Relaxed structures: Pm-3m MgAu(110) on Fm-3m Cu(111)

4 cells of MgAu(110) on 11 of Cu(111), with [001] along [2-31]; the film is strained by +4.0% and −2.5% in the plane and −0.9% along its normal. The learned potential PET-MAD placed the film on the substrate, for up to three pairs of terminations. DFT then relaxed up to 6 Å on each side of the interface, with the rest of the substrate held and the rest of the film rigid, and the same atoms of each slab alone.

The interface (20 Au, 66 Cu and 20 Mg atoms), relaxed in r2SCAN+rVV10:
106
Lattice="-1.262 6.5574 0 -8.8338 -2.1858 0 0 0 35.84" pbc="T T F"
Cu -7.571 -1.462 7.114
Cu -8.833 0.724 7.114
Cu -6.309 0.724 7.114
Cu -3.785 0.724 7.114
Cu -1.261 0.724 7.114
Cu -7.571 2.909 7.114
Cu -5.047 2.909 7.114
Cu -2.523 2.909 7.114
Cu -6.309 5.095 7.114
Cu -3.785 5.095 7.114
Cu -1.261 5.095 7.114
Cu -8.834 -0.734 9.142
Cu -6.31 -0.734 9.142
Cu -3.786 -0.734 9.142
Cu -7.572 1.452 9.142
Cu -5.048 1.452 9.142
Cu -2.524 1.452 9.142
Cu -8.834 3.638 9.142
Cu -6.31 3.638 9.142
Cu -3.786 3.638 9.142
Cu -1.262 3.638 9.142
Cu -2.524 5.824 9.142
Cu -8.829 -2.184 11.174
Cu -7.567 0.002 11.174
Cu -5.043 0.002 11.174
Cu -2.519 0.002 11.174
Cu -8.829 2.188 11.174
Cu -6.305 2.188 11.174
Cu -3.781 2.188 11.174
Cu -1.257 2.188 11.174
Cu -7.567 4.374 11.174
Cu -5.043 4.374 11.174
Cu -2.519 4.374 11.174
Cu -7.586 -1.461 13.227
Cu -8.837 0.727 13.241
Cu -6.319 0.725 13.221
Cu -3.786 0.733 13.206
Cu -1.259 0.727 13.235
Cu -7.572 2.91 13.245
Cu -5.051 2.919 13.216
Cu -2.516 2.918 13.216
Cu -6.315 5.097 13.223
Cu -3.774 5.098 13.216
Cu -1.259 5.106 13.227
Cu -6.351 -0.758 15.249
Cu -3.761 -0.736 15.219
Cu -5.068 1.452 15.231
Cu -8.851 -0.732 15.318
Cu -7.581 1.428 15.307
Cu -2.539 1.468 15.251
Cu -8.843 3.632 15.291
Cu -6.303 3.625 15.29
Cu -3.783 3.638 15.257
Cu -1.276 3.669 15.271
Cu -2.521 5.834 15.301
Cu -5.045 -0.061 17.153
Cu -2.514 0.088 17.308
Cu -8.832 2.169 17.332
Cu -3.877 2.165 17.284
Cu -1.323 2.259 17.287
Cu -7.514 4.318 17.31
Cu -5.018 4.412 17.296
Cu -7.571 -0.062 17.439
Cu -6.313 2.113 17.371
Cu -10.083 4.359 17.399
Cu -2.573 4.391 17.365
Mg -5.086 0.49 19.596
Mg -0.794 1.377 19.626
Au -7.681 1.451 19.641
Au -3.135 2.701 19.645
Mg -5.871 3.592 19.608
Mg -1.305 4.824 19.637
Au -3.971 5.628 19.627
Au -7.1 -1.723 19.665
Mg -2.948 0.915 21.85
Au -1.042 3.119 21.833
Au -6.108 5.303 21.806
Mg -7.356 -0.145 21.914
Au -5.465 2.023 21.88
Mg -7.989 3.125 21.895
Mg -3.579 4.198 21.939
Au -1.685 6.399 21.907
Mg -5.149 0.386 24.175
Au -7.673 1.479 24.175
Mg -0.732 1.479 24.175
Au -3.256 2.572 24.175
Mg -5.78 3.664 24.175
Au -8.304 4.757 24.175
Mg -1.363 4.757 24.175
Au -3.887 5.85 24.175
Mg -7.362 -0.159 26.437
Mg -2.945 0.933 26.437
Au -5.469 2.024 26.445
Mg -7.993 3.119 26.437
Au -1.053 3.117 26.445
Mg -3.576 4.212 26.437
Au -6.1 5.303 26.445
Au -1.683 6.396 26.445
Au -7.682 1.479 28.596
Au -3.265 2.572 28.596
Au -8.313 4.757 28.596
Au -3.896 5.85 28.596
Mg -5.158 0.386 28.79
Mg -0.741 1.479 28.79
Mg -5.789 3.665 28.79
Mg -1.372 4.758 28.79

The strained slab of Pm-3m MgAu(110) alone (20 Au and 20 Mg atoms), relaxed in r2SCAN+rVV10:
40
Lattice="-1.262 6.5574 0 -8.8338 -2.1858 0 0 0 22.4" pbc="T T F"
Mg -5.073 0.416 6.546
Mg -0.812 1.45 6.545
Mg -5.86 3.635 6.544
Mg -1.287 4.788 6.545
Au -7.059 -1.689 6.773
Au -7.659 1.37 6.773
Au -3.272 2.684 6.772
Au -3.874 5.74 6.773
Mg -2.941 0.932 8.916
Au -5.464 2.026 8.897
Mg -7.989 3.118 8.916
Au -1.047 3.117 8.882
Au -6.094 5.303 8.882
Au -1.679 6.399 8.896
Mg -7.356 -0.16 8.997
Mg -3.57 4.212 8.997
Mg -5.146 0.386 11.207
Au -7.67 1.478 11.207
Mg -0.729 1.478 11.207
Au -3.253 2.571 11.207
Mg -5.777 3.664 11.207
Au -8.301 4.757 11.207
Mg -1.36 4.757 11.207
Au -3.884 5.85 11.207
Mg -7.359 -0.16 13.469
Mg -2.942 0.933 13.469
Au -5.466 2.024 13.477
Mg -7.99 3.119 13.469
Au -1.05 3.117 13.477
Mg -3.573 4.212 13.469
Au -6.097 5.303 13.477
Au -1.68 6.395 13.477
Au -7.679 1.478 15.628
Au -3.262 2.571 15.628
Au -8.31 4.757 15.628
Au -3.893 5.85 15.628
Mg -5.155 0.386 15.822
Mg -0.738 1.479 15.822
Mg -5.786 3.665 15.822
Mg -1.369 4.758 15.822
